Relaxed surfaces of Hf5B8TlPb (P3m1)

Miller indices refer to the conventional cell with roughly a = 3.2 Å, c = 22.1 Å. A slab's termination, or an adsorbate's site, needn't be the most stable one. Unless it was free, the lattice is the bulk crystal's, which may come from another functional.

A (0001) slab (8 B, 5 Hf, 1 Pb and 1 Tl atoms), relaxed in r2SCAN with the first 11 atoms held:
15
Lattice="3.1719 0 0 -1.5859 2.7469 0 0 0 33.9161" pbc="T T F"
B 1.586 0.916 11.794
B 0 1.831 11.801
Hf 0 0 13.532
B 1.586 0.916 15.264
B 0 1.831 15.265
Hf 0 0 16.994
B 1.586 0.916 18.724
B 0 1.831 18.722
Hf 0 0 20.453
B 1.586 0.916 22.196
B 0 1.831 22.189
Pb 0 1.831 7.423
Hf 0 0 10.136
Hf 0 0 23.849
Tl 0 1.831 26.464

A (11-20) slab (56 B, 35 Hf, 7 Pb and 7 Tl atoms), relaxed in r2SCAN:
105
Lattice="5.4938 0 0 0 22.1178 0 0 0 24.5156" pbc="T T F"
Pb 1.793 12.776 7.014
Tl 1.573 9.551 7.056
Hf 0.029 6.614 7.422
Hf 0.045 15.514 7.394
Hf 0.018 3.405 7.516
Hf 0.021 18.693 7.513
Hf 0.018 22.106 7.5
B 1.892 1.721 7.617
B 3.63 1.723 7.616
B 1.866 5.171 7.58
B 3.66 5.185 7.57
B 3.659 16.931 7.565
B 1.872 16.962 7.581
B 1.895 20.383 7.617
B 3.633 20.383 7.617
Pb 4.601 12.688 8.585
Tl 4.385 9.413 8.745
Hf 2.75 6.849 9.042
Hf 2.759 15.247 9.012
B 0.921 1.706 9.106
B 4.601 1.706 9.104
Hf 2.76 3.462 9.082
B 0.924 5.161 9.111
B 4.595 5.157 9.104
B 0.927 16.935 9.109
B 4.598 16.942 9.101
Hf 2.763 18.644 9.089
B 0.923 20.394 9.107
B 4.602 20.394 9.106
Hf 2.762 22.11 9.097
Pb 1.806 12.556 10.427
Tl 1.718 9.456 10.494
Hf 0.009 6.9 10.637
Hf 0.008 15.201 10.644
B 1.839 1.725 10.691
B 3.68 1.725 10.691
Hf 0.011 3.468 10.699
B 1.839 5.224 10.683
B 3.674 5.227 10.681
B 1.838 16.872 10.68
B 3.674 16.86 10.677
Hf 0.013 18.628 10.701
B 1.84 20.376 10.691
B 3.681 20.374 10.692
Hf 0.013 22.109 10.695
B 0.935 1.724 12.258
B 4.585 1.725 12.258
Hf 2.759 3.488 12.258
B 0.927 5.239 12.258
B 4.585 5.234 12.258
Hf 2.762 6.935 12.258
Tl 4.51 9.478 12.258
Pb 4.574 12.578 12.258
Hf 2.745 15.158 12.258
B 0.926 16.856 12.258
B 4.584 16.864 12.258
Hf 2.759 18.609 12.258
B 0.935 20.374 12.258
B 4.586 20.376 12.258
Hf 2.761 22.11 12.258
B 1.839 1.725 13.825
B 3.68 1.725 13.825
Hf 0.011 3.468 13.817
B 1.839 5.224 13.833
B 3.674 5.227 13.834
B 1.838 16.872 13.835
B 3.674 16.86 13.838
Hf 0.013 18.628 13.815
B 1.84 20.376 13.824
B 3.681 20.374 13.824
Hf 0.013 22.109 13.82
Hf 0.009 6.9 13.878
Hf 0.008 15.201 13.872
Tl 1.718 9.456 14.022
Pb 1.806 12.556 14.088
B 0.921 1.706 15.409
B 4.601 1.706 15.411
Hf 2.76 3.462 15.434
B 0.924 5.161 15.404
B 4.595 5.157 15.412
B 0.927 16.935 15.406
B 4.598 16.942 15.415
Hf 2.763 18.644 15.426
B 0.923 20.394 15.409
B 4.602 20.394 15.41
Hf 2.762 22.11 15.418
Hf 2.75 6.849 15.473
Hf 2.759 15.247 15.504
Tl 4.385 9.413 15.77
Pb 4.601 12.688 15.931
B 1.892 1.721 16.899
B 3.63 1.723 16.9
B 1.866 5.171 16.935
B 3.66 5.185 16.946
B 1.872 16.962 16.935
B 1.895 20.383 16.899
B 3.633 20.383 16.899
Hf 0.018 3.405 17
B 3.659 16.931 16.95
Hf 0.021 18.693 17.002
Hf 0.018 22.106 17.016
Hf 0.029 6.614 17.093
Hf 0.045 15.514 17.122
Tl 1.573 9.551 17.46
Pb 1.793 12.776 17.502

A (11-23) slab (56 B, 35 Hf, 7 Pb and 7 Tl atoms), relaxed in r2SCAN with the first 45 atoms held:
105
Lattice="5.4938 0 0 2.7469 22.6237 0 0 0 27.7269" pbc="T T F"
B 1.831 3.745 11.586
B 3.663 3.752 11.587
Pb 4.578 11.341 11.597
B 3.663 19.265 11.68
B 7.325 19.266 11.68
Hf 5.494 5.373 11.936
Hf 5.494 20.956 12.044
Hf 2.747 13.917 12.151
B 0.916 0.024 12.407
B 4.578 0.023 12.407
Tl 1.831 7.878 12.475
B 4.578 15.546 12.502
B 6.409 15.539 12.5
Hf 2.747 1.715 12.771
Hf 2.747 17.238 12.866
B 0.916 3.418 13.137
B 4.578 3.411 13.136
Pb 1.831 11.008 13.148
B 4.578 18.932 13.23
B 6.409 18.932 13.23
Hf 2.747 5.04 13.486
Hf 2.747 20.623 13.594
Hf 5.494 13.583 13.702
Tl 4.578 7.544 14.025
B 4.578 22.313 13.958
B 6.409 22.314 13.958
B 3.663 15.205 14.051
B 7.325 15.212 14.052
Hf 5.494 1.381 14.322
Hf 5.494 16.905 14.416
B 1.831 3.078 14.687
B 3.663 3.084 14.688
Pb 4.578 10.674 14.698
B 3.663 18.598 14.781
B 7.325 18.599 14.781
Hf 5.494 4.706 15.037
Hf 5.494 20.289 15.144
Hf 2.747 13.25 15.252
B 3.663 21.98 15.508
B 7.325 21.979 15.508
Tl 1.831 7.211 15.576
B 4.578 14.879 15.603
B 6.409 14.872 15.601
Hf 2.747 1.048 15.872
Hf 2.747 16.571 15.967
Hf 5.482 15.313 7.449
B 3.644 16.622 7.922
B 7.357 16.606 7.926
Pb 4.798 12.419 8.034
Hf 5.494 18.357 8.235
B 3.623 19.946 8.67
B 7.364 19.948 8.673
Hf 5.497 21.644 8.925
Hf 2.742 14.689 9.025
B 0.872 0.686 9.401
B 4.623 0.688 9.402
B 4.583 16.307 9.426
B 6.404 16.297 9.425
Pb 1.955 11.75 9.61
Hf 2.75 2.359 9.663
Hf 2.744 17.948 9.759
B 0.899 4.092 10.107
B 4.606 4.085 10.108
B 4.584 19.639 10.143
B 6.402 19.64 10.143
Hf 2.76 5.525 10.282
Hf 2.747 21.305 10.488
Hf 5.504 14.288 10.562
Tl 4.512 8.304 10.665
B 1.839 0.352 10.855
B 3.656 0.353 10.856
B 3.665 15.888 10.952
B 7.322 15.9 10.958
Hf 5.495 2.072 11.197
Hf 5.495 17.587 11.343
B 0.916 2.737 16.232
B 4.572 2.734 16.231
B 4.588 18.272 16.335
B 6.402 18.271 16.334
Pb 1.863 10.225 16.5
Hf 2.756 4.37 16.628
Hf 2.747 19.944 16.705
Hf 5.503 13.067 16.934
B 4.584 21.613 17.044
B 6.4 21.612 17.043
B 1.862 14.55 17.083
B 3.641 14.54 17.082
Hf 5.486 0.679 17.428
Hf 5.499 16.251 17.524
Tl 4.539 7.008 17.617
B 1.831 2.339 17.769
B 3.646 2.348 17.776
B 3.617 17.941 17.786
B 7.372 17.941 17.787
Pb 4.593 10.108 18.049
Hf 5.482 3.996 18.124
Hf 5.496 19.601 18.263
B 3.625 21.324 18.519
B 7.358 21.322 18.518
Hf 2.745 0.272 18.95
Tl 1.832 6.318 19.017
B 0.888 2.041 19.231
B 4.588 2.058 19.238
Hf 2.71 3.447 19.708
Tl 5.508 2.93 21.472

A (11-21) slab (56 B, 35 Hf, 7 Pb and 7 Tl atoms), relaxed in r2SCAN with the first 41 atoms held:
105
Lattice="5.4938 0 0 2.7469 22.1746 0 0 0 25.8899" pbc="T T F"
Pb 1.831 12.365 10.893
Hf 5.494 14.992 11.081
B 3.663 16.648 11.2
B 7.325 16.655 11.2
Hf 5.494 18.382 11.324
B 3.663 20.109 11.448
B 7.325 20.11 11.448
Hf 5.494 21.835 11.572
B 0.916 1.385 11.695
B 4.578 1.384 11.695
Hf 2.747 3.11 11.819
B 0.916 4.848 11.944
B 4.578 4.842 11.943
Hf 2.747 6.503 12.062
Tl 4.578 9.058 12.246
Pb 4.578 12.252 12.475
Hf 2.747 14.879 12.663
B 4.578 16.541 12.782
B 6.409 16.534 12.782
Hf 2.747 18.268 12.906
B 4.578 19.997 13.03
B 6.409 19.996 13.03
Hf 2.747 21.721 13.154
B 1.831 1.271 13.277
B 3.663 1.272 13.277
Hf 5.494 2.997 13.401
B 1.831 4.728 13.525
B 3.663 4.735 13.526
Hf 5.494 6.389 13.644
Tl 1.831 8.945 13.828
Pb 1.831 12.138 14.056
Hf 5.494 14.766 14.245
B 3.663 16.421 14.364
B 7.325 16.428 14.364
Hf 5.494 18.155 14.488
B 3.663 19.882 14.612
B 7.325 19.883 14.612
Hf 5.494 21.608 14.736
B 0.916 1.158 14.859
B 4.578 1.157 14.859
Hf 2.747 2.884 14.983
Tl 1.928 9.763 7.111
Pb 1.778 12.931 7.32
Hf 5.521 15.497 7.841
B 3.642 16.908 8.097
B 7.35 16.932 8.117
Hf 5.502 18.663 8.156
B 3.619 20.341 8.379
B 7.373 20.341 8.379
Hf 5.499 22.065 8.385
B 0.87 1.603 8.626
B 4.626 1.606 8.627
Hf 2.752 3.304 8.648
B 0.901 5.06 8.844
B 4.601 5.058 8.848
Hf 2.751 6.518 8.778
Tl 4.614 9.198 8.753
Pb 4.555 12.574 8.871
Hf 2.743 15.133 9.446
B 4.585 16.814 9.628
B 6.408 16.807 9.637
Hf 2.749 18.508 9.728
B 4.588 20.246 9.866
B 6.403 20.246 9.868
Hf 2.747 21.952 9.981
B 1.841 1.483 10.109
B 3.655 1.483 10.111
Hf 5.494 3.229 10.214
B 1.838 4.918 10.366
B 3.657 4.925 10.37
Hf 5.491 6.607 10.44
Tl 1.85 9.136 10.468
B 0.919 4.617 15.097
B 4.575 4.613 15.097
Hf 2.755 6.29 15.251
Tl 4.453 8.889 15.76
Hf 2.746 14.652 15.877
B 6.41 16.349 15.933
B 4.587 16.355 15.942
Pb 4.585 12.088 16.029
Hf 2.751 18.043 16.089
B 4.589 19.787 16.197
B 6.404 19.787 16.196
Hf 2.748 21.492 16.327
B 1.839 1.023 16.441
B 3.656 1.024 16.439
Hf 5.493 2.768 16.583
B 1.834 4.45 16.663
B 3.658 4.452 16.665
Hf 5.493 6.145 16.816
Tl 1.658 8.726 17.47
Hf 5.529 14.778 17.51
B 3.65 16.211 17.467
B 7.356 16.239 17.457
Pb 1.774 11.963 17.578
Hf 5.504 17.967 17.66
B 3.621 19.669 17.683
B 7.375 19.67 17.683
B 0.871 0.935 17.929
B 4.624 0.935 17.929
Hf 5.498 21.373 17.923
Hf 2.749 2.604 18.14
B 0.896 4.388 18.196
B 4.599 4.395 18.196
Hf 2.73 5.785 18.413

A (11-21) slab (56 B, 35 Hf, 7 Pb and 7 Tl atoms), relaxed in r2SCAN with the first 41 atoms held:
105
Lattice="5.4938 0 0 2.7469 22.1746 0 0 0 25.8847" pbc="T T F"
Hf 5.494 18.382 10.907
B 3.663 20.109 11.031
B 7.325 20.11 11.031
Hf 5.494 21.835 11.154
B 0.916 1.385 11.278
B 4.578 1.384 11.278
Hf 2.747 3.11 11.402
B 0.916 4.848 11.526
B 4.578 4.842 11.526
Hf 2.747 6.503 11.645
Tl 4.578 9.058 11.828
Pb 4.578 12.252 12.057
Hf 2.747 14.879 12.246
B 4.578 16.541 12.365
B 6.409 16.534 12.364
Hf 2.747 18.268 12.489
B 4.578 19.997 12.613
B 6.409 19.996 12.613
Hf 2.747 21.721 12.736
B 1.831 1.271 12.86
B 3.663 1.272 12.86
Hf 5.494 2.997 12.984
B 1.831 4.728 13.108
B 3.663 4.735 13.108
Hf 5.494 6.389 13.227
Tl 1.831 8.945 13.41
Pb 1.831 12.138 13.639
Hf 5.494 14.766 13.828
B 3.663 16.421 13.946
B 7.325 16.428 13.947
Hf 5.494 18.155 14.071
B 3.663 19.882 14.194
B 7.325 19.883 14.194
Hf 5.494 21.608 14.318
B 0.916 1.158 14.442
B 4.578 1.157 14.442
Hf 2.747 2.884 14.566
B 0.916 4.622 14.69
B 4.578 4.615 14.69
Hf 2.747 6.276 14.809
Tl 4.578 8.831 14.992
Hf 5.482 15.53 7.429
B 3.647 16.908 7.684
B 7.362 16.896 7.681
Hf 5.494 18.679 7.745
B 3.621 20.34 7.959
B 7.371 20.337 7.959
Hf 5.496 22.067 7.968
B 0.872 1.607 8.208
B 4.624 1.604 8.207
Hf 2.756 3.293 8.232
Pb 4.626 12.715 8.188
Tl 4.381 9.466 8.334
B 0.902 5.068 8.428
B 4.603 5.055 8.43
Hf 2.764 6.493 8.391
Hf 2.757 15.141 9.068
B 4.587 16.822 9.219
B 6.41 16.817 9.216
Hf 2.747 18.505 9.309
B 4.586 20.248 9.452
B 6.404 20.248 9.451
Hf 2.748 21.952 9.562
B 1.84 1.481 9.693
B 3.656 1.48 9.695
Hf 5.497 3.23 9.798
Pb 1.921 12.315 9.947
B 1.839 4.912 9.952
B 3.659 4.916 9.958
Hf 5.486 6.612 10.028
Tl 1.69 9.145 9.965
Hf 5.505 14.973 10.638
B 3.669 16.647 10.786
B 7.322 16.657 10.788
Pb 4.646 12.043 15.498
Hf 2.744 14.645 15.459
B 4.583 16.344 15.528
B 6.406 16.334 15.525
Hf 2.748 18.038 15.674
B 4.588 19.784 15.781
B 6.404 19.783 15.78
Hf 2.748 21.493 15.912
B 1.84 1.025 16.025
B 3.657 1.026 16.023
Hf 5.496 2.774 16.172
B 1.838 4.462 16.258
B 3.659 4.467 16.251
Hf 5.486 6.16 16.413
Tl 1.717 8.636 16.893
B 3.645 16.213 17.048
B 7.354 16.218 17.048
Hf 5.495 14.751 17.146
Pb 1.949 11.778 17.217
Hf 5.498 17.963 17.246
B 3.619 19.669 17.266
B 7.374 19.667 17.266
B 0.872 0.941 17.514
B 4.624 0.937 17.512
Hf 5.497 21.376 17.506
Hf 2.756 2.613 17.729
B 0.901 4.407 17.788
B 4.605 4.395 17.78
Hf 2.769 5.815 18.022
Tl 4.386 8.915 18.553
Pb 4.708 12.087 18.792

A (11-22) slab (56 B, 35 Hf, 7 Pb and 7 Tl atoms), relaxed in r2SCAN with the first 41 atoms held:
105
Lattice="5.4938 0 0 0 22.344 0 0 0 27.1045" pbc="T T F"
Hf 2.747 6.116 11.391
Hf 0 18.017 11.496
B 1.831 19.732 11.742
B 3.663 19.732 11.742
Tl 4.578 8.652 11.755
Hf 0 21.444 11.987
B 1.831 0.811 12.233
B 3.663 0.812 12.233
Pb 4.578 11.821 12.21
Hf 0 2.524 12.479
Hf 2.747 14.429 12.584
B 1.831 4.242 12.725
B 3.663 4.249 12.726
B 0.916 16.071 12.819
B 4.578 16.078 12.82
Hf 0 5.891 12.961
Hf 2.747 17.792 13.066
Tl 1.831 8.427 13.325
B 0.916 19.507 13.312
B 4.578 19.507 13.312
Hf 2.747 21.219 13.557
B 0.916 0.587 13.803
B 4.578 0.586 13.803
Pb 1.831 11.596 13.78
Hf 2.747 2.299 14.048
Hf 0 14.203 14.153
B 0.916 4.024 14.296
B 4.578 4.017 14.295
B 3.663 15.846 14.389
B 1.831 15.853 14.39
Hf 2.747 5.666 14.531
Hf 0 17.567 14.636
Tl 4.578 8.201 14.895
B 1.831 19.282 14.882
B 3.663 19.281 14.882
Hf 0 20.994 15.127
Pb 4.578 11.371 15.349
B 1.831 0.36 15.373
B 3.663 0.362 15.373
Hf 0 2.074 15.618
Hf 2.747 13.978 15.723
Pb 1.904 12.854 6.979
Hf 0.034 15.507 7.752
B 3.641 16.844 8.158
B 1.865 16.865 8.182
Hf 0.008 18.574 8.356
Pb 4.687 12.65 8.501
B 1.878 20.201 8.698
B 3.621 20.201 8.698
Hf 0.007 21.912 8.828
B 1.878 1.26 9.189
B 3.62 1.259 9.188
Hf 0.007 2.941 9.335
Hf 2.74 14.966 9.359
B 1.861 4.688 9.668
B 3.648 4.702 9.663
Hf 0.019 6.127 9.737
B 0.914 16.6 9.687
B 4.584 16.61 9.679
Tl 1.738 8.894 9.908
Hf 2.75 18.285 9.923
Pb 1.839 12.031 10.247
B 0.911 19.996 10.181
B 4.588 19.996 10.179
Hf 2.749 21.686 10.412
B 0.909 1.028 10.664
B 4.588 1.026 10.661
Hf 2.751 2.763 10.888
Hf 5.492 14.674 10.973
B 0.916 4.432 11.173
B 4.587 4.429 11.167
B 1.827 16.313 11.246
B 3.664 16.3 11.237
B 1.824 3.783 15.866
B 3.666 3.786 15.866
B 0.916 15.657 15.944
B 4.585 15.661 15.95
Hf 0.007 5.432 16.16
Hf 2.749 17.333 16.227
B 0.909 19.066 16.453
B 4.588 19.066 16.454
Tl 1.845 8.09 16.711
Hf 2.748 20.753 16.702
B 0.908 0.098 16.933
B 4.585 0.099 16.934
Pb 1.713 11.193 17.085
Hf 2.743 1.814 17.198
B 0.907 3.496 17.427
B 4.579 3.485 17.423
Hf 0.027 13.951 17.367
B 1.859 15.417 17.45
B 3.644 15.392 17.454
Hf 2.751 5.137 17.717
Hf 0.008 17.139 17.781
B 1.879 18.835 17.927
B 3.62 18.834 17.927
Hf 0.001 20.518 18.285
B 1.875 22.24 18.418
B 3.619 22.24 18.416
Tl 4.532 7.642 18.467
Hf 0.001 1.517 18.753
B 1.85 3.268 18.933
B 3.628 3.261 18.935
Hf 5.459 4.621 19.346
Tl 1.674 7.105 19.85

A (10-14) slab (40 B, 25 Hf, 5 Pb and 5 Tl atoms), relaxed in r2SCAN with the first 33 atoms held:
75
Lattice="3.1719 0 0 0 24.6967 0 0 0 28.5765" pbc="T T F"
Hf 1.586 21.031 11.828
B 0 22.987 11.778
Tl 0 6.809 11.92
B 0 19.075 11.879
Hf 0 3.7 12.42
B 1.586 1.801 12.499
Hf 0 16.708 12.748
B 1.586 18.667 12.698
B 1.586 14.75 12.798
B 0 1.4 13.322
Pb 0 9.676 13.344
B 0 22.171 13.417
Hf 1.586 24.129 13.367
B 0 14.336 13.614
Hf 1.586 12.443 13.696
B 1.586 21.765 14.238
B 1.586 17.853 14.339
Hf 0 19.808 14.288
Tl 1.586 5.587 14.38
Hf 1.586 2.478 14.88
B 0 0.579 14.959
Hf 1.586 15.486 15.208
B 0 17.445 15.159
B 0 13.528 15.258
B 1.586 0.178 15.782
Pb 1.586 8.454 15.804
Hf 0 22.907 15.827
B 1.586 20.949 15.877
B 1.586 13.114 16.075
Hf 0 11.221 16.156
Hf 1.586 18.586 16.748
B 0 20.543 16.698
B 0 16.63 16.799
Hf 0 5.934 7.492
B 1.586 4.258 7.739
B 0 3.77 8.391
Hf 1.586 1.807 8.488
B 0 0.001 8.626
Tl 1.586 8.189 9.064
B 1.586 24.195 9.268
Hf 0 22.222 9.392
B 1.586 20.4 9.52
B 0 2.996 10.041
Hf 1.586 4.956 10.016
B 0 19.891 10.165
Hf 1.586 17.933 10.319
Pb 1.586 11.13 10.444
B 0 16.083 10.435
B 1.586 2.591 10.853
Hf 0 0.644 10.96
B 1.586 23.382 10.954
B 1.586 15.578 11.062
Hf 0 13.721 11.234
Tl 0 4.326 16.932
Hf 0 1.187 17.403
B 1.586 24.019 17.501
Hf 0 14.265 17.62
B 1.586 16.227 17.624
B 1.586 12.313 17.731
B 0 23.525 18.142
Hf 1.586 21.678 18.259
B 0 19.717 18.412
Pb 0 7.088 18.528
B 0 11.886 18.539
Hf 1.586 9.949 18.567
B 1.586 19.207 19.055
Hf 0 17.381 19.187
B 1.586 15.403 19.313
Tl 1.586 3.13 19.604
B 0 14.893 19.952
Hf 1.586 13.079 20.097
B 0 11.101 20.202
B 1.586 10.59 20.846
Hf 0 8.893 21.137
Pb 1.586 6.041 21.298

A (11-23) slab (56 B, 35 Hf, 7 Pb and 7 Tl atoms), relaxed in r2SCAN with the first 47 atoms held:
105
Lattice="5.4938 0 0 2.7469 22.6237 0 0 0 28.2809" pbc="T T F"
Hf 5.494 2.048 11.775
Hf 5.494 17.572 11.87
B 1.831 3.745 12.14
B 3.663 3.752 12.141
Pb 4.578 11.341 12.151
B 3.663 19.265 12.234
B 7.325 19.266 12.234
Hf 5.494 5.373 12.49
Hf 5.494 20.956 12.598
Hf 2.747 13.917 12.705
B 0.916 0.024 12.961
B 4.578 0.023 12.961
Tl 1.831 7.878 13.029
B 4.578 15.546 13.056
B 6.409 15.539 13.054
Hf 2.747 1.715 13.325
Hf 2.747 17.238 13.42
B 0.916 3.418 13.691
B 4.578 3.411 13.69
Pb 1.831 11.008 13.702
B 4.578 18.932 13.784
B 6.409 18.932 13.784
Hf 2.747 5.04 14.04
Hf 2.747 20.623 14.148
Hf 5.494 13.583 14.256
B 4.578 22.313 14.512
B 6.409 22.314 14.512
Tl 4.578 7.544 14.579
B 3.663 15.205 14.605
B 7.325 15.212 14.606
Hf 5.494 1.381 14.876
Hf 5.494 16.905 14.97
B 1.831 3.078 15.241
B 3.663 3.084 15.242
Pb 4.578 10.674 15.252
B 3.663 18.598 15.335
B 7.325 18.599 15.335
Hf 5.494 4.706 15.591
Hf 5.494 20.289 15.698
Hf 2.747 13.25 15.806
Tl 1.831 7.211 16.13
B 3.663 21.98 16.062
B 7.325 21.979 16.062
B 4.578 14.879 16.157
B 6.409 14.872 16.155
Hf 2.747 1.048 16.426
Hf 2.747 16.571 16.521
Pb 1.901 12.778 7.027
Hf 5.528 15.326 7.965
Pb 4.684 12.414 8.541
B 3.641 16.644 8.463
B 7.358 16.659 8.483
Hf 5.502 18.352 8.775
B 3.621 19.952 9.229
B 7.371 19.954 9.229
Hf 2.739 14.691 9.531
Hf 5.5 21.648 9.478
B 0.871 0.684 9.958
B 4.624 0.686 9.958
B 4.585 16.299 9.959
B 6.408 16.287 9.966
Hf 2.75 2.352 10.221
Pb 1.849 11.671 10.235
Hf 2.751 17.955 10.317
B 0.895 4.084 10.662
B 4.61 4.076 10.664
B 4.588 19.64 10.692
B 6.404 19.638 10.695
Hf 2.758 5.511 10.829
Hf 2.748 21.308 11.043
Hf 5.497 14.286 11.116
Tl 4.474 8.294 11.202
B 1.84 0.349 11.409
B 3.654 0.351 11.412
B 3.664 15.879 11.494
B 7.323 15.896 11.505
B 0.917 2.731 16.79
B 4.574 2.722 16.79
B 4.588 18.271 16.887
B 6.402 18.27 16.886
Pb 1.716 10.294 16.951
Hf 2.749 4.327 17.195
Hf 2.748 19.939 17.252
Hf 5.518 13.094 17.451
B 3.641 14.536 17.636
B 1.863 14.56 17.633
B 4.585 21.605 17.603
B 6.402 21.609 17.603
Tl 4.601 6.809 17.866
Hf 5.494 0.667 17.99
Hf 5.499 16.254 18.077
B 1.837 2.318 18.324
B 3.658 2.33 18.328
B 3.617 17.936 18.338
B 7.373 17.936 18.339
Hf 5.5 3.919 18.749
Hf 5.497 19.592 18.816
B 3.621 21.292 19.066
B 7.369 21.294 19.071
Hf 2.747 0.268 19.518
Tl 1.772 6.421 19.586
B 0.892 1.991 19.822
B 4.598 1.994 19.821
Hf 2.725 3.335 20.298
Tl 4.397 5.883 20.939

A (11-22) slab (56 B, 35 Hf, 7 Pb and 7 Tl atoms), relaxed in r2SCAN with the first 40 atoms held:
105
Lattice="5.4938 0 0 0 22.344 0 0 0 25.7432" pbc="T T F"
Hf 2.747 21.219 10.885
B 0.916 0.587 11.131
B 4.578 0.586 11.131
Pb 1.831 11.596 11.107
Hf 2.747 2.299 11.376
Hf 0 14.203 11.481
B 0.916 4.024 11.624
B 4.578 4.017 11.623
B 3.663 15.846 11.717
B 1.831 15.853 11.718
Hf 2.747 5.666 11.859
Hf 0 17.567 11.964
Tl 4.578 8.201 12.223
B 1.831 19.282 12.21
B 3.663 19.281 12.21
Hf 0 20.994 12.455
B 1.831 0.36 12.701
B 3.663 0.362 12.701
Pb 4.578 11.371 12.677
Hf 0 2.074 12.946
Hf 2.747 13.978 13.051
B 1.831 3.792 13.193
B 3.663 3.798 13.194
B 0.916 15.621 13.287
B 4.578 15.628 13.288
Hf 0 5.44 13.429
Hf 2.747 17.342 13.534
Tl 1.831 7.976 13.793
B 0.916 19.056 13.78
B 4.578 19.057 13.78
Hf 2.747 20.768 14.025
Pb 1.831 11.145 14.247
B 0.916 0.137 14.271
B 4.578 0.135 14.27
Hf 2.747 1.849 14.516
Hf 0 13.753 14.621
B 0.916 3.573 14.763
B 4.578 3.567 14.763
B 1.831 15.403 14.858
B 3.663 15.396 14.857
Tl 1.937 9.217 7.151
Pb 1.765 12.366 7.577
B 0.781 19.967 7.732
B 4.716 19.967 7.732
Hf 2.747 21.779 7.779
B 0.885 1.045 8.082
B 4.611 1.047 8.082
Hf 2.751 2.742 8.228
Hf 0.029 14.884 8.298
B 0.903 4.468 8.549
B 4.599 4.465 8.552
Hf 2.748 5.93 8.586
Tl 4.626 8.582 8.747
B 1.861 16.314 8.671
B 3.642 16.292 8.653
Hf 0.004 17.977 8.804
B 1.859 19.757 9.02
B 3.639 19.757 9.021
Pb 4.538 11.915 9.107
Hf 0 21.507 9.334
B 1.84 0.82 9.575
B 3.654 0.82 9.576
Hf 0 2.545 9.777
Hf 2.745 14.436 9.858
B 1.838 4.216 10.06
B 3.657 4.224 10.063
B 0.92 16.086 10.182
B 4.58 16.09 10.176
Hf 5.492 5.889 10.25
Hf 2.749 17.794 10.372
Tl 1.855 8.416 10.464
B 0.912 19.513 10.636
B 4.583 19.514 10.635
Hf 2.754 5.225 15.033
Hf 0.002 17.119 15.06
B 1.83 18.853 15.357
B 3.666 18.854 15.357
Hf 0 20.522 15.628
Tl 4.451 7.78 15.723
B 1.838 22.241 15.83
B 3.656 22.241 15.83
Hf 5.493 1.603 16.116
Pb 4.563 10.954 16.23
B 1.836 3.289 16.306
B 3.657 3.291 16.308
Hf 2.749 13.557 16.289
B 0.913 15.222 16.392
B 4.591 15.226 16.399
Hf 0.001 4.967 16.589
Hf 2.752 16.94 16.665
B 0.887 18.557 16.854
B 4.611 18.556 16.857
Hf 2.748 20.36 17.183
B 0.884 22.011 17.323
B 4.61 22.01 17.323
Tl 1.648 7.519 17.405
Hf 2.749 1.34 17.643
B 0.896 3.113 17.833
B 4.599 3.122 17.834
Pb 1.757 10.772 17.782
Hf 0.033 13.551 17.87
B 1.852 15.083 17.932
B 3.66 15.058 17.936
Hf 2.731 4.492 18.146
Hf 0.009 16.669 18.115

A (01-14) slab (40 B, 25 Hf, 5 Pb and 5 Tl atoms), relaxed in r2SCAN with the first 33 atoms held:
75
Lattice="3.1719 0 0 0 24.6967 0 0 0 28.5765" pbc="T T F"
B 0 21.518 11.778
Hf 1.586 23.475 11.828
B 0 0.734 11.879
Pb 0 12.935 11.952
Hf 0 16.109 12.42
B 1.586 18.009 12.499
B 1.586 1.142 12.699
Hf 0 3.098 12.749
B 1.586 5.06 12.797
B 0 18.41 13.322
Tl 0 10.068 13.377
Hf 1.586 20.374 13.369
B 0 22.334 13.418
B 0 5.474 13.614
Hf 1.586 7.366 13.696
B 1.586 22.74 14.238
Hf 0 0 14.288
B 1.586 1.956 14.339
Pb 1.586 14.158 14.412
Hf 1.586 17.331 14.88
B 0 19.231 14.959
B 0 2.364 15.159
Hf 1.586 4.32 15.209
B 0 6.282 15.257
Tl 1.586 11.29 15.837
B 1.586 19.632 15.782
Hf 0 21.597 15.829
B 1.586 23.556 15.878
B 1.586 6.696 16.074
Hf 0 8.589 16.156
Hf 1.586 1.222 16.749
B 0 23.963 16.698
B 0 3.178 16.8
Hf 0 13.897 7.45
B 1.586 15.557 7.738
B 0 16.029 8.411
Hf 1.586 17.998 8.49
B 0 19.81 8.623
Pb 1.586 11.627 8.92
B 1.586 20.311 9.265
Hf 0 22.282 9.391
B 1.586 24.106 9.523
Hf 1.586 14.848 10.011
B 0 16.809 10.042
B 0 24.617 10.165
Hf 1.586 1.88 10.32
B 0 3.742 10.439
Tl 1.586 8.73 10.445
B 1.586 17.215 10.852
Hf 0 19.162 10.958
B 1.586 21.121 10.954
B 1.586 4.236 11.073
Hf 0 6.093 11.234
Pb 0 15.473 17.114
Hf 0 18.626 17.426
B 1.586 20.499 17.493
B 1.586 3.582 17.623
Hf 0 5.542 17.622
B 1.586 7.484 17.731
B 0 20.993 18.141
Hf 1.586 22.832 18.262
B 0 0.093 18.411
Tl 0 12.569 18.428
B 0 7.914 18.54
Hf 1.586 9.841 18.575
B 1.586 0.604 19.054
Hf 0 2.427 19.187
B 1.586 4.403 19.316
Pb 1.586 16.867 19.725
B 0 4.911 19.954
Hf 1.586 6.722 20.1
B 0 8.709 20.205
B 1.586 9.225 20.85
Tl 1.586 13.793 21.021
Hf 0 10.927 21.103
